Relaxed structures from a DFT study of interstitial H near the interface of amorphous Al2O3 on amorphous SiO2

They can include metastable forms and reference structures, such as a clean host or a free molecule. Learned potentials proposed many of the starting structures, and made any amorphous part.

A periodic cell (Al52HO148Si35, charge -1), relaxed in r2SCAN:
236
Lattice="11 0 0 0 11 0 0 0 24.3453" pbc="T T T"
Al 2.385 8.455 0.022
Al 5.35 1.008 0.124
Al 2.502 2.927 0.125
O 2.874 6.355 0.169
Si 7.136 7.433 0.222
O 1.049 1.968 0.35
O 4.195 8.711 0.326
Si 8.903 5.167 0.386
O 4.071 2.169 0.491
Al 5.996 4.826 0.558
O 2.409 10.319 0.584
Al 0.9 0.233 0.759
Al 10.52 2.822 0.834
O 7.65 4.365 1.104
O 6.07 6.556 1.139
O 9.437 1.556 1.165
Al 9.857 7.778 1.217
O 8.099 8.328 1.221
O 9.55 6.053 1.618
Al 3.865 10.003 1.612
O 5.15 0.205 1.726
O 2.64 3.721 1.744
O 1.869 8.025 1.667
Al 2.383 6.34 1.902
O 5.437 4.114 2.045
Al 4.168 2.961 2.17
O 10.924 3.558 2.382
O 0.631 10.882 2.5
Al 8.521 1.289 2.57
O 10.526 8.546 2.583
Al 7.415 9.115 2.814
O 7.508 10.857 2.769
O 1.188 5.558 2.913
Al 5.431 6.804 2.879
O 5.791 8.498 2.876
Al 1.266 9.206 2.869
Al 7.136 4.129 2.977
Al 10.318 5.163 2.97
O 7.092 2.292 3.077
O 3.687 6.462 3.14
Al 1.523 3.705 3.181
O 3.072 9.888 3.168
Al 5.935 0.882 3.261
O 4.426 2.008 3.62
O 8.763 4.408 3.656
Al 0.342 0.892 3.928
O 1.676 2.016 3.866
O 6.367 5.638 3.871
O 9.619 1.377 3.962
O 8.389 8.392 4.059
O 10.178 6.28 4.301
Al 10.206 8.008 4.323
O 2.774 4.099 4.407
O 0.985 8.568 4.5
Al 3.864 10.301 4.683
O 5.554 10.827 4.657
Al 3.025 5.791 4.751
Al 3.166 2.362 4.989
Al 9.147 5.2 5.335
Al 9.432 2.376 5.424
O 10.904 3.316 5.407
O 0.27 10.918 5.456
O 2.997 0.553 5.591
O 3.56 8.806 5.579
Al 6.226 5.96 5.705
O 4.405 5.771 5.778
Al 7.907 8.221 5.784
O 8.395 3.659 6.033
O 8.005 6.393 5.965
Al 1.876 8.355 5.967
O 1.979 6.607 6.086
O 6.118 7.752 6.082
O 7.996 10.047 6.083
Al 6.513 0.021 6.218
O 9.857 8.353 6.16
Al 9.71 10.443 6.446
O 6.575 1.679 6.506
Al 1.611 0.172 6.611
O 9.509 1.245 6.748
O 3.545 2.988 6.664
O 10.332 5.494 6.696
O 6.09 4.596 6.912
Al 4.73 8.5 6.853
Al 0.018 3.94 7.024
Al 7.099 3.178 7.104
Al 4.345 4.593 7.239
O 5.605 9.973 7.236
O 1.707 9.528 7.349
Al 9.862 6.908 7.631
O 1.291 1.49 7.708
O 1.583 4.26 7.683
Al 1.877 5.976 7.811
O 10.151 10.489 8.177
Al 2.567 2.846 8.28
O 3.576 5.954 8.276
Al 10.532 1.328 8.357
O 10.16 3.132 8.371
O 0.503 6.949 8.477
O 8.799 8.131 8.5
O 3.99 8.668 8.457
O 8.771 5.716 8.704
O 7.353 3.361 8.863
O 4.21 3.721 8.944
Al 2.483 9.379 9.025
Al 5.752 9.522 8.98
Al 8.949 9.728 9.22
Al 8.941 4.047 9.284
O 7.333 10.387 9.279
Al 7.794 6.993 9.392
O 6.252 7.854 9.578
O 5.008 10.851 9.767
Al 5.831 3.571 9.869
O 1.987 2.712 9.971
O 2.408 10.837 9.984
Al 3.783 5.36 10.065
O 10.842 1.044 10.181
O 1.856 5.425 10.19
Al 0.749 6.839 10.265
O 1.942 8.189 10.318
O 5.646 5.26 10.382
Al 6.62 0.67 10.509
O 5.754 2.155 10.728
Al 1.598 1.213 10.828
O 9.578 9.836 10.818
O 8.297 1.161 10.943
O 9.513 4.115 10.896
O 7.817 6.725 11.118
O 4.051 6.874 11.106
Si 9.661 0.388 11.206
Al 5.902 6.918 11.209
O 10.367 7.182 11.198
Al 4.072 10.8 11.204
Al 1.645 3.93 11.325
Si 2.966 7.961 11.644
O 3.392 4.131 11.837
O 3.668 9.308 11.988
O 5.824 10.94 12.012
O 3.043 0.924 12.115
Si 9.084 7.025 12.146
O 0.954 2.371 12.198
Si 8.999 4.228 12.407
O 7.412 3.901 12.492
O 0.864 4.944 12.551
O 10.234 0.588 12.712
O 2.024 7.312 12.767
O 6.059 7.735 12.769
O 9.201 5.697 13.053
O 8.623 8.225 13.131
Si 10.782 2.005 13.291
O 9.692 3.157 13.38
Si 3.675 3.997 13.45
Si 6.081 0.256 13.569
Si 1.569 5.952 13.558
Si 3.212 1.039 13.742
O 6.801 1.676 13.846
Si 6.711 3.301 13.827
O 5.233 3.965 13.811
Si 7.12 8.408 13.771
O 3.076 2.612 14.087
O 6.907 9.994 14.135
O 4.605 0.4 14.236
O 2.908 5.239 14.184
O 2.087 0.154 14.494
O 0.548 6.454 14.698
O 0.145 1.77 14.848
H 7.374 3.77 15.047
O 7.081 7.701 15.24
Si 1.014 0.643 15.594
Si 10.916 6.551 16.156
O 0.154 10.414 16.159
O 9.745 5.458 16.435
O 10.278 8.016 16.443
O 1.776 1.307 16.838
Si 6.852 7.853 16.817
O 1.105 6.305 17.218
O 5.364 7.329 17.19
O 7.07 9.432 17.278
Si 10.639 9.359 17.26
O 8.14 1.199 17.609
O 1.695 3.771 17.645
O 7.743 6.741 17.593
Si 8.807 5.547 17.759
O 3.19 8.382 17.907
O 8.179 4.035 17.981
Si 1.843 2.249 18.117
O 9.409 9.976 18.091
Si 7.932 10.595 18.065
Si 1.835 5.277 18.201
O 3.389 5.737 18.228
Si 4.195 7.154 18.253
O 0.693 9.003 18.421
Si 7.997 2.533 18.593
O 3.279 2.029 18.843
O 9.73 6.104 18.982
Si 2.18 9.026 18.983
O 0.728 1.781 19.226
O 6.508 2.302 19.231
O 2.58 10.542 19.281
O 7.239 10.768 19.535
O 1.104 5.277 19.662
O 4.705 7.285 19.807
Si 3.305 0.819 19.921
O 9.039 2.433 19.859
Si 6.314 0.961 20.145
O 4.805 0.43 20.23
Si 10.667 5.768 20.257
O 2.323 8.127 20.326
Si 0.789 1.43 20.823
Si 3.659 7.536 21.03
O 9.734 4.719 21.053
O 2.378 1.277 21.196
Si 9.561 3.155 21.228
O 10.993 0.113 21.287
O 10.986 6.859 21.374
O 0.041 2.613 21.624
O 6.634 1.33 21.653
O 3.369 6.209 21.892
O 4.308 8.642 22.017
O 9.911 8.998 22.132
O 8.517 2.892 22.431
Si 10.123 10.536 22.545
Si 0.017 7.897 22.598
O 8.707 0.283 22.73
Si 7.71 1.543 22.82
O 1.528 8.394 22.892
O 2.492 4.079 23.222
Si 3.426 5.38 23.278
Si 5.058 9.161 23.32
O 5.13 10.733 23.35
O 6.475 8.381 23.478
O 4.96 4.925 23.57
O 8.02 6.255 23.848
O 10.515 7.38 24.044
O 10.855 10.526 23.968
O 6.87 1.754 24.177
O 10.016 4.186 24.199

A periodic cell (Al52HO148Si35, charge -1), relaxed in r2SCAN:
236
Lattice="11 0 0 0 11 0 0 0 24.3453" pbc="T T T"
Al 2.392 8.427 0.036
Al 5.351 1.022 0.132
Al 2.5 2.938 0.13
O 2.874 6.366 0.185
O 1.048 1.974 0.337
Si 7.126 7.434 0.254
O 4.199 8.717 0.339
Si 8.888 5.16 0.402
O 4.071 2.182 0.501
Al 5.992 4.841 0.596
O 2.4 10.312 0.575
Al 0.899 0.237 0.744
Al 10.513 2.821 0.826
O 7.643 4.361 1.135
O 9.43 1.553 1.153
O 6.066 6.566 1.183
Al 9.846 7.77 1.234
O 8.092 8.325 1.248
O 9.546 6.042 1.628
Al 3.853 10.021 1.605
O 5.156 0.203 1.723
O 2.627 3.734 1.743
O 1.875 8.021 1.684
Al 2.387 6.334 1.937
O 5.429 4.128 2.079
Al 4.154 2.981 2.184
O 10.912 3.55 2.372
O 0.629 10.889 2.483
Al 8.519 1.29 2.564
O 10.52 8.561 2.582
Al 7.414 9.12 2.842
O 7.507 10.859 2.76
O 1.167 5.551 2.91
Al 5.451 6.802 2.943
O 5.796 8.5 2.934
Al 1.27 9.217 2.867
Al 7.131 4.128 3.013
Al 10.31 5.147 2.988
O 7.092 2.292 3.088
Al 1.506 3.706 3.191
O 3.702 6.449 3.171
O 3.085 9.903 3.165
Al 5.939 0.888 3.257
O 4.425 1.999 3.604
O 8.762 4.373 3.696
Al 0.331 0.898 3.911
O 1.665 2.018 3.871
O 6.397 5.627 3.925
O 9.609 1.386 3.959
O 8.387 8.403 4.087
O 10.141 6.292 4.291
Al 10.206 8.017 4.32
O 2.788 4.084 4.383
O 0.991 8.56 4.484
Al 3.91 10.301 4.676
O 5.588 10.897 4.7
Al 3.092 5.75 4.784
Al 3.181 2.349 4.98
O 10.867 3.401 5.317
Al 9.403 2.428 5.399
Al 9.153 5.203 5.361
O 0.277 10.908 5.42
O 3.584 8.79 5.538
O 3.009 0.535 5.556
O 4.462 5.661 5.81
Al 6.262 5.912 5.798
Al 7.907 8.234 5.817
Al 1.901 8.349 5.933
O 8.037 6.402 6.042
O 8.391 3.683 6.115
O 2.038 6.607 6.051
O 6.123 7.718 6.09
O 9.883 8.374 6.145
O 8.001 10.072 6.104
Al 6.529 0.076 6.299
Al 9.723 10.475 6.41
Al 1.627 0.163 6.564
O 3.575 2.942 6.631
O 9.567 1.283 6.709
O 10.365 5.529 6.681
O 6.669 1.69 6.78
Al 4.727 8.469 6.825
Al 0.07 3.977 6.942
O 6.144 4.614 7.106
O 5.583 9.953 7.199
Al 4.369 4.528 7.326
O 1.726 9.529 7.31
Al 7.193 3.22 7.354
O 1.622 4.293 7.596
Al 9.914 6.971 7.577
O 1.313 1.467 7.668
Al 1.941 5.998 7.779
O 10.144 10.504 8.145
Al 10.568 1.338 8.315
Al 2.559 2.853 8.252
O 10.301 3.152 8.327
O 3.612 6.016 8.287
O 0.567 7.036 8.394
O 8.753 8.157 8.407
O 3.986 8.651 8.427
O 9.012 5.804 8.822
O 3.96 3.754 8.929
Al 5.716 9.47 8.936
Al 2.49 9.38 8.983
O 7.689 3.503 9.079
Al 8.899 9.75 9.138
O 7.277 10.38 9.195
Al 9.291 4.147 9.359
Al 7.83 6.993 9.353
O 6.259 7.816 9.533
O 4.945 10.755 9.752
O 1.857 2.663 9.919
Al 3.843 5.226 10.02
O 2.368 10.806 9.994
O 10.787 1.029 10.169
O 1.748 5.437 10.197
Al 0.733 6.893 10.172
O 1.957 8.194 10.285
Al 6.533 0.668 10.366
O 5.715 2.181 10.364
O 5.685 5.235 10.408
Al 6.516 3.651 10.478
Al 1.557 1.18 10.81
O 9.498 9.818 10.758
O 8.215 1.137 10.866
O 10.181 4.205 10.883
Si 9.574 0.374 11.148
O 4.047 6.817 11.086
O 7.84 6.76 11.091
Al 1.527 3.904 11.168
Al 5.894 6.915 11.163
O 10.402 7.222 11.199
Al 4.027 10.758 11.197
Si 2.973 7.917 11.591
O 3.247 4.133 11.77
O 5.765 0.048 11.95
O 7.415 3.824 11.996
O 3.645 9.264 12.005
O 3.03 0.913 12.108
Si 9.079 7.114 12.101
O 0.926 2.321 12.212
Si 10.058 4.519 12.464
O 10.102 0.574 12.679
O 0.723 4.89 12.67
O 1.984 7.245 12.689
O 6.064 7.792 12.701
O 9.267 5.778 13.024
O 8.617 8.272 13.12
Si 10.74 1.926 13.28
Si 3.692 3.985 13.333
O 9.773 3.219 13.352
Si 6.825 3.405 13.431
Si 6.114 0.363 13.487
O 5.279 3.996 13.514
Si 1.593 5.976 13.594
Si 3.247 1.062 13.724
O 6.86 1.781 13.697
Si 7.096 8.484 13.717
O 6.932 10.082 14.035
O 3.114 2.641 14.053
O 2.916 5.213 14.117
O 4.663 0.481 14.22
O 2.137 0.18 14.504
H 7.522 4.03 14.553
O 0.576 6.463 14.724
O 0.075 1.661 14.833
O 7.018 7.79 15.194
Si 1.042 0.626 15.596
Si 10.931 6.567 16.19
O 0.263 10.363 16.193
O 9.777 5.455 16.436
O 10.279 8.023 16.457
O 1.766 1.375 16.808
Si 6.843 7.893 16.782
O 1.135 6.338 17.228
O 5.367 7.366 17.199
Si 10.659 9.356 17.29
O 7.085 9.462 17.258
O 7.755 6.762 17.509
O 8.137 1.228 17.588
O 1.711 3.81 17.649
Si 8.802 5.565 17.739
O 3.184 8.4 17.925
O 8.163 4.06 17.96
Si 7.939 10.627 18.048
Si 1.845 2.282 18.109
O 9.424 10.02 18.068
Si 1.848 5.306 18.224
O 3.402 5.763 18.254
Si 4.205 7.184 18.271
O 0.672 8.966 18.475
Si 7.986 2.556 18.577
O 3.28 2.038 18.826
O 9.712 6.135 18.967
Si 2.171 9.03 19.01
O 0.726 1.812 19.208
O 6.498 2.318 19.215
O 2.549 10.559 19.274
O 7.243 10.791 19.515
O 1.086 5.304 19.664
O 9.033 2.456 19.835
O 4.721 7.314 19.821
Si 3.297 0.83 19.907
Si 6.306 0.975 20.128
O 4.799 0.43 20.198
Si 10.644 5.793 20.253
O 2.337 8.138 20.351
Si 0.783 1.459 20.807
O 9.703 4.739 21.029
Si 3.677 7.549 21.051
O 2.373 1.3 21.179
Si 9.548 3.174 21.211
O 10.978 0.144 21.259
O 10.97 6.869 21.378
O 6.615 1.342 21.638
O 0.036 2.647 21.6
O 3.391 6.218 21.906
O 4.319 8.658 22.032
O 9.922 9.018 22.108
O 8.506 2.898 22.408
Si 10.117 10.557 22.522
Si 0.006 7.909 22.605
O 8.693 0.29 22.702
Si 7.698 1.551 22.804
O 1.523 8.378 22.91
O 2.5 4.09 23.225
Si 3.434 5.39 23.297
Si 5.064 9.172 23.34
O 5.134 10.745 23.357
O 6.476 8.385 23.502
O 4.965 4.937 23.599
O 7.996 6.248 23.873
O 10.857 10.556 23.936
O 10.479 7.402 24.044
O 6.867 1.766 24.163
O 9.991 4.182 24.191

A periodic cell (Al52HO148Si35, charge +1), relaxed in r2SCAN:
236
Lattice="11 0 0 0 11 0 0 0 24.3453" pbc="T T T"
Al 2.389 8.414 0.037
Al 5.348 0.996 0.13
Al 2.503 2.916 0.135
O 2.878 6.341 0.182
Si 7.133 7.417 0.238
O 4.196 8.701 0.33
O 1.05 1.955 0.362
Si 8.904 5.152 0.411
O 4.075 2.163 0.507
Al 6.001 4.814 0.582
O 2.39 10.29 0.596
Al 0.888 0.216 0.754
Al 10.52 2.809 0.844
O 7.654 4.348 1.135
O 9.441 1.537 1.17
O 6.074 6.543 1.167
Al 9.853 7.762 1.226
O 8.096 8.312 1.238
O 9.552 6.038 1.643
Al 3.846 9.992 1.612
O 5.139 0.185 1.732
O 1.871 7.994 1.687
O 2.639 3.715 1.759
Al 2.386 6.309 1.921
O 5.437 4.112 2.076
Al 4.17 2.953 2.18
O 10.919 3.545 2.399
O 0.62 10.862 2.501
Al 8.508 1.269 2.563
O 10.517 8.529 2.596
Al 7.41 9.097 2.819
O 7.495 10.839 2.777
Al 5.439 6.778 2.905
O 5.795 8.471 2.932
Al 1.258 9.187 2.868
Al 7.132 4.11 2.998
Al 10.322 5.149 2.994
O 1.194 5.54 2.955
O 7.084 2.273 3.098
Al 1.519 3.684 3.191
O 3.694 6.434 3.167
O 3.068 9.864 3.179
Al 5.927 0.861 3.256
O 4.415 1.988 3.629
O 8.76 4.381 3.692
Al 0.319 0.873 3.917
O 1.656 1.995 3.89
O 6.37 5.619 3.927
O 9.598 1.357 3.966
O 8.381 8.389 4.083
O 10.163 6.269 4.329
Al 10.192 7.998 4.326
O 2.77 4.065 4.429
O 0.972 8.558 4.511
Al 3.861 10.286 4.684
O 5.547 10.83 4.678
Al 3.033 5.755 4.756
Al 3.156 2.337 4.989
Al 9.124 5.191 5.346
Al 9.404 2.372 5.408
O 10.875 3.307 5.421
O 0.241 10.899 5.457
O 2.992 0.534 5.604
O 3.557 8.805 5.622
O 4.401 5.708 5.816
Al 6.216 5.943 5.758
Al 7.879 8.22 5.792
O 8 6.394 6.017
Al 1.869 8.331 5.96
O 8.373 3.648 6.07
O 1.988 6.587 6.097
O 7.968 10.04 6.113
Al 6.497 0.034 6.223
O 6.098 7.734 6.162
O 9.835 8.347 6.185
Al 9.689 10.428 6.441
Al 1.589 0.152 6.585
O 6.542 1.672 6.614
O 9.486 1.235 6.745
O 3.522 2.962 6.695
O 10.296 5.477 6.73
Al 4.724 8.527 6.896
Al 10.97 3.921 7.033
O 6.096 4.603 7.035
Al 7.103 3.17 7.159
Al 4.333 4.551 7.261
O 1.677 9.51 7.349
O 5.593 10.003 7.269
Al 9.811 6.921 7.596
O 1.262 1.447 7.716
O 1.538 4.232 7.692
Al 1.835 5.947 7.795
O 10.113 10.478 8.193
Al 10.497 1.31 8.334
Al 2.505 2.804 8.251
O 3.529 5.878 8.329
O 10.124 3.108 8.395
O 0.468 6.964 8.445
O 8.758 8.118 8.526
O 3.989 8.755 8.535
O 8.701 5.69 8.752
O 7.345 3.281 8.972
O 4.236 3.626 8.998
Al 2.411 9.377 9.008
Al 5.694 9.615 9.005
Al 8.926 9.711 9.232
Al 8.963 4.044 9.346
O 7.31 10.386 9.344
Al 7.728 6.994 9.39
O 6.204 7.912 9.631
O 5.046 0.118 9.751
Al 5.818 3.629 9.849
O 1.92 2.718 9.949
O 2.41 10.841 9.986
Al 3.699 5.313 10.116
O 10.816 1.028 10.19
O 1.754 5.437 10.194
Al 0.689 6.862 10.214
O 1.891 8.202 10.31
O 5.615 5.274 10.411
Al 6.661 0.636 10.538
Al 1.56 1.231 10.817
O 9.723 4.172 10.915
O 9.499 9.865 10.855
O 8.277 1.231 10.952
O 5.903 2.399 11.146
O 3.994 6.848 11.129
O 7.775 6.759 11.136
Al 3.989 10.808 11.113
Si 9.636 0.415 11.219
Al 5.837 6.942 11.198
O 10.338 7.236 11.182
Al 1.512 3.946 11.286
Si 2.922 7.966 11.621
O 3.311 4.132 11.71
O 3.699 9.298 11.893
O 5.836 10.872 11.978
O 3.074 0.967 12.083
Si 9.064 7.067 12.114
O 0.926 2.358 12.204
O 7.558 3.993 12.319
Si 9.144 4.293 12.417
Si 6.409 2.952 12.642
O 0.875 4.942 12.614
O 10.159 0.625 12.738
O 1.993 7.366 12.781
O 6.012 7.713 12.816
O 9.214 5.775 13.078
O 8.596 8.269 13.124
Si 10.77 2.013 13.327
Si 3.675 4.008 13.306
O 9.724 3.212 13.434
O 5.281 3.846 13.387
Si 6.06 0.24 13.531
O 6.837 1.673 13.556
Si 1.621 5.975 13.566
Si 3.208 1.09 13.715
Si 7.096 8.466 13.69
O 3.08 2.671 14.031
O 3.042 5.296 14.07
O 4.622 0.478 14.211
O 6.827 9.974 14.206
O 2.097 0.188 14.45
O 0.646 6.423 14.761
O 0.147 1.76 14.87
H 7.78 6.857 15.168
O 7.218 7.649 15.268
Si 1.045 0.64 15.599
O 0.198 10.398 16.148
Si 10.966 6.541 16.196
O 9.73 5.492 16.416
O 10.31 8.01 16.43
O 1.84 1.296 16.817
Si 6.861 7.87 16.983
O 5.376 7.321 17.182
O 1.102 6.276 17.292
O 7.087 9.443 17.272
Si 10.677 9.354 17.258
O 8.176 1.204 17.606
O 7.779 6.723 17.605
O 1.698 3.738 17.651
Si 8.861 5.516 17.796
O 3.187 8.332 17.88
O 8.203 4.027 17.974
Si 1.867 2.214 18.124
O 9.422 9.955 18.062
Si 7.973 10.624 18.088
Si 1.852 5.227 18.245
O 3.41 5.69 18.221
Si 4.184 7.118 18.264
O 0.711 8.992 18.425
Si 8.018 2.528 18.611
O 3.297 2.012 18.86
O 9.78 6.08 18.995
Si 2.204 9 18.978
O 0.741 1.712 19.199
O 6.523 2.29 19.219
O 2.639 10.509 19.234
O 7.261 10.766 19.537
O 1.129 5.215 19.703
O 4.722 7.267 19.797
Si 3.326 0.785 19.923
O 9.057 2.425 19.865
O 4.83 0.41 20.233
Si 6.327 0.963 20.158
Si 10.697 5.727 20.3
O 2.348 8.098 20.314
Si 0.792 1.393 20.81
Si 3.682 7.52 21.043
O 9.72 4.699 21.063
O 2.374 1.202 21.188
Si 9.592 3.128 21.247
O 10.937 0.116 21.274
O 0.023 6.82 21.4
O 0.097 2.623 21.583
O 6.651 1.354 21.654
O 3.396 6.193 21.899
O 4.333 8.636 22.006
O 9.934 8.962 22.117
O 8.589 2.816 22.464
Si 10.102 10.502 22.542
Si 0.037 7.876 22.614
O 8.66 0.197 22.741
Si 7.722 1.501 22.842
O 1.55 8.371 22.896
O 2.499 4.067 23.23
Si 3.438 5.365 23.291
Si 5.063 9.152 23.327
O 5.134 10.725 23.349
O 6.475 8.363 23.491
O 4.969 4.91 23.591
O 8.021 6.237 23.872
O 10.849 10.515 23.954
O 10.527 7.371 24.061
O 6.876 1.731 24.192
O 10.018 4.178 24.216

A periodic cell (Al52HO148Si35, charge -1), relaxed in r2SCAN:
236
Lattice="11 0 0 0 11 0 0 0 24.3453" pbc="T T T"
Al 5.367 1.014 0.139
Al 2.494 2.908 0.141
Al 2.388 8.436 0.054
O 2.873 6.355 0.221
Si 7.116 7.434 0.245
O 1.033 1.955 0.346
Si 8.889 5.177 0.414
O 4.191 8.731 0.361
O 4.08 2.172 0.495
Al 5.98 4.836 0.581
O 2.379 10.318 0.591
Al 0.86 0.219 0.75
Al 10.509 2.819 0.834
O 7.635 4.363 1.121
O 9.442 1.536 1.163
O 6.058 6.56 1.176
Al 9.837 7.78 1.246
O 8.079 8.332 1.242
Al 3.828 10.03 1.621
O 5.133 0.206 1.74
O 9.519 6.059 1.656
O 1.865 8.024 1.702
O 2.626 3.686 1.767
Al 2.374 6.341 1.949
O 5.423 4.119 2.068
Al 4.165 2.953 2.178
O 10.908 3.536 2.394
O 0.614 10.866 2.497
Al 8.503 1.275 2.555
O 10.512 8.544 2.612
Al 7.399 9.103 2.839
O 7.491 10.844 2.777
O 1.169 5.536 2.918
Al 5.423 6.789 2.924
O 5.784 8.479 2.942
Al 1.254 9.199 2.895
Al 7.124 4.119 2.991
Al 10.31 5.147 2.98
O 7.08 2.281 3.084
Al 1.506 3.685 3.194
O 3.677 6.444 3.194
O 3.062 9.881 3.187
Al 5.924 0.873 3.266
O 4.42 2.001 3.629
O 8.753 4.389 3.669
Al 0.32 0.878 3.915
O 1.662 1.992 3.877
O 6.366 5.618 3.912
O 9.599 1.359 3.951
O 8.373 8.369 4.077
O 10.169 6.261 4.318
Al 10.195 7.989 4.339
O 2.751 4.075 4.427
O 0.989 8.525 4.518
Al 3.87 10.264 4.7
O 5.549 10.829 4.672
Al 3.034 5.752 4.803
Al 3.155 2.333 4.983
Al 9.136 5.179 5.34
Al 9.414 2.362 5.405
O 10.88 3.311 5.383
O 0.252 10.887 5.432
O 2.994 0.522 5.59
O 3.563 8.775 5.616
O 4.422 5.693 5.815
Al 6.232 5.931 5.754
Al 7.89 8.207 5.801
O 8.376 3.637 6.036
O 8.009 6.38 5.998
Al 1.873 8.305 5.986
O 2.005 6.567 6.141
O 6.105 7.721 6.13
O 7.978 10.035 6.088
Al 6.506 0.02 6.223
O 9.841 8.348 6.161
Al 9.699 10.415 6.429
Al 1.595 0.137 6.579
O 6.569 1.663 6.584
O 9.502 1.222 6.723
O 3.548 2.946 6.658
O 10.307 5.463 6.708
Al 4.73 8.49 6.901
Al 0.012 3.917 7.003
O 6.121 4.585 7.002
Al 7.127 3.158 7.152
O 5.598 9.973 7.238
Al 4.362 4.528 7.266
O 1.684 9.505 7.341
Al 9.826 6.884 7.618
O 1.275 1.458 7.67
O 1.581 4.218 7.653
Al 1.864 5.924 7.891
Al 2.55 2.788 8.236
O 10.139 10.469 8.162
Al 10.524 1.304 8.328
O 10.143 3.102 8.34
O 3.582 5.857 8.327
O 0.473 6.966 8.43
O 8.768 8.107 8.485
O 3.981 8.736 8.514
O 8.741 5.683 8.738
O 7.38 3.298 8.944
O 4.285 3.575 8.937
Al 2.424 9.388 9.017
Al 5.725 9.596 8.985
Al 8.953 9.695 9.214
Al 9.006 4.033 9.333
O 7.339 10.378 9.293
Al 7.762 6.985 9.406
O 6.226 7.891 9.532
O 5.061 0.11 9.667
Al 5.845 3.652 9.832
O 1.939 2.731 9.911
O 2.433 10.885 9.918
Al 3.735 5.353 10.133
O 1.754 5.457 10.108
O 10.852 1.042 10.155
Al 0.664 6.883 10.218
O 1.868 8.214 10.295
O 5.606 5.295 10.377
Al 6.679 0.637 10.493
Al 1.604 1.242 10.799
O 9.573 9.866 10.801
O 8.314 1.211 10.886
O 9.828 4.112 10.866
O 5.939 2.394 11.075
O 7.758 6.725 11.129
O 3.98 6.897 11.083
O 10.27 7.231 11.097
Al 4.061 10.839 11.094
Si 9.673 0.408 11.187
Al 1.52 3.959 11.241
Al 5.854 7.026 11.199
O 3.333 4.16 11.648
Si 2.912 7.999 11.618
O 3.579 9.38 11.867
O 5.791 10.931 11.891
O 3.107 1.004 12.029
Si 9.044 7.078 12.145
O 0.963 2.376 12.167
O 7.626 3.947 12.199
Si 9.203 4.278 12.361
Si 6.474 2.916 12.583
O 0.94 4.96 12.574
O 5.906 8.09 12.562
O 10.221 0.621 12.693
O 1.996 7.375 12.778
O 9.364 5.734 12.99
O 8.654 8.311 13.082
Si 3.736 4.011 13.246
Si 10.812 2.011 13.29
O 5.337 3.832 13.292
O 9.754 3.191 13.394
Si 6.152 0.14 13.471
O 6.888 1.633 13.468
Si 1.668 5.971 13.562
Si 3.293 1.089 13.667
H 7.175 6.6 13.693
Si 7.082 8.137 13.744
O 3.141 2.677 13.978
O 3.108 5.297 14.016
O 6.961 9.925 14.026
O 4.694 0.47 14.144
O 2.164 0.202 14.408
O 0.21 1.768 14.831
O 0.731 6.358 14.805
O 6.97 7.977 15.409
Si 1.11 0.645 15.551
O 0.255 10.421 16.121
Si 0.006 6.53 16.219
O 10.415 8.022 16.438
O 9.788 5.488 16.477
O 1.911 1.305 16.773
Si 6.829 7.92 16.961
Si 10.689 9.397 17.231
O 1.127 6.262 17.349
O 5.406 7.229 17.349
O 6.979 9.466 17.563
O 8.129 1.236 17.65
O 1.651 3.705 17.707
O 7.831 6.829 17.652
Si 8.836 5.587 17.794
O 3.134 8.2 17.904
O 8.183 4.077 17.986
O 9.419 10.014 17.995
Si 1.876 2.172 18.11
Si 7.949 10.641 18.158
Si 1.838 5.193 18.301
O 3.408 5.604 18.337
Si 4.187 7.04 18.335
O 0.714 9.113 18.442
Si 8.007 2.583 18.614
O 3.293 2.007 18.885
Si 2.212 8.988 18.956
O 0.751 1.574 19.148
O 9.758 6.059 19.055
O 2.814 10.455 19.15
O 6.526 2.372 19.279
O 7.383 10.891 19.682
O 1.107 5.184 19.761
Si 3.37 0.749 19.905
O 9.07 2.473 19.866
O 4.653 7.257 19.891
Si 6.371 1.049 20.221
O 4.878 0.473 20.297
Si 10.675 5.709 20.336
O 2.285 8.164 20.356
Si 0.79 1.333 20.766
Si 3.599 7.554 21.086
O 2.357 1.068 21.158
Si 9.652 3.111 21.247
O 9.722 4.695 21.165
O 10.842 0.15 21.302
O 0.028 6.802 21.44
O 0.192 2.646 21.484
O 6.646 1.493 21.725
O 3.305 6.231 21.952
O 4.261 8.663 22.062
O 9.92 8.943 22.126
O 8.761 2.689 22.525
Si 0.026 7.867 22.633
Si 10.041 10.483 22.558
O 8.562 0.094 22.787
Si 7.748 1.482 22.889
O 1.527 8.384 22.932
O 2.478 4.079 23.26
Si 3.405 5.383 23.317
Si 5.047 9.171 23.344
O 5.156 10.742 23.363
O 6.45 8.367 23.493
O 4.945 4.937 23.593
O 8.004 6.258 23.874
O 10.809 10.515 23.962
O 10.511 7.377 24.086
O 6.91 1.737 24.246
O 10.014 4.21 24.235
